Relaxed structures: In0.5Ga0.5As0.5P0.5/In0.4375Al0.5625As0.125P0.875 on GaAs(001)

Each layer is strained to the substrate's lattice, and an alloy is one quasirandom cell.

A superlattice of the two layers (Al12As15Ga12In24P33), relaxed in r2SCAN:
96
Lattice="7.9917 0 0 0 7.9917 0 0 0 34.6333" pbc="T T T"
Ga 4.051 0.001 0.687
In 7.938 0.01 0.723
Ga 4.063 3.991 0.74
Ga 7.902 3.978 0.737
As 1.985 4.009 2.031
P 5.983 3.908 2.139
As 2.111 7.983 2.13
As 5.877 0.099 2.278
In 2.033 2.038 3.705
Ga 5.953 2.099 3.667
In 5.982 5.912 3.672
In 2.005 5.959 3.714
P 7.868 2.024 5.037
P 4.115 2.129 5.164
P 7.975 5.983 5.186
As 4.009 5.874 5.335
In 7.898 0.049 6.613
In 4.073 0.097 6.671
Ga 4.04 3.896 6.725
In 7.959 3.956 6.666
P 2.095 3.868 8.055
As 1.973 0.123 8.165
P 5.904 3.974 8.171
P 6.004 0.011 8.28
Ga 6.006 2.026 9.539
In 2.045 5.914 9.538
Ga 5.955 5.96 9.51
Ga 1.984 2.086 9.575
P 7.977 2.119 10.845
As 4.011 2.009 10.975
As 7.88 5.872 10.967
As 4.116 5.99 11.104
In 7.976 0.085 12.333
Ga 4.038 0.049 12.444
Ga 7.899 3.897 12.375
Ga 4.08 3.95 12.454
As 1.971 3.958 13.692
P 6.015 3.862 13.823
As 2.071 0.034 13.852
As 5.947 0.139 13.938
In 1.951 5.934 15.345
In 6.037 5.924 15.283
Ga 5.994 2.087 15.394
In 2.01 2.064 15.456
P 4.132 2.111 16.85
P 7.867 2.103 16.845
As 4.017 5.893 16.876
P 7.967 5.901 16.894
In 4.048 0.042 18.319
In 7.942 0.01 18.299
Al 4.084 3.958 18.299
Al 7.905 3.998 18.269
As 2.003 3.954 19.56
P 5.989 4.08 19.704
P 1.996 0.029 19.762
P 5.999 7.911 19.902
In 5.984 2.051 21.25
Al 5.975 5.947 21.193
In 2.032 5.967 21.204
In 2.019 2.017 21.279
P 7.887 5.872 22.569
P 4.116 5.981 22.681
P 4.009 1.995 22.833
P 7.99 2.093 22.755
Al 7.964 4.041 24.045
Al 4.029 4.028 24.055
Al 4.035 7.947 24.074
In 7.958 7.923 24.052
P 1.995 4.12 25.296
P 6.001 4.007 25.408
P 2.093 7.873 25.43
P 5.904 7.976 25.534
In 1.978 2.045 26.766
Al 6.019 2.03 26.757
Al 2.011 5.946 26.788
Al 5.981 5.955 26.789
P 4 5.89 28.102
P 7.985 5.907 28.079
As 4.112 2.085 28.239
P 7.875 2.081 28.203
Al 7.908 4.039 29.54
Al 4.063 4.082 29.596
In 4.015 7.899 29.646
In 7.957 7.948 29.602
As 1.986 4.03 30.859
P 5.991 4.141 30.974
P 1.979 7.97 31.106
P 6 7.868 31.191
In 2.017 2.044 32.519
In 5.972 2.062 32.452
Al 5.987 5.944 32.534
In 1.996 5.955 32.603
P 4.019 2.018 34.05
P 7.966 2.11 33.97
P 7.854 5.877 33.969
P 4.122 5.968 34.015
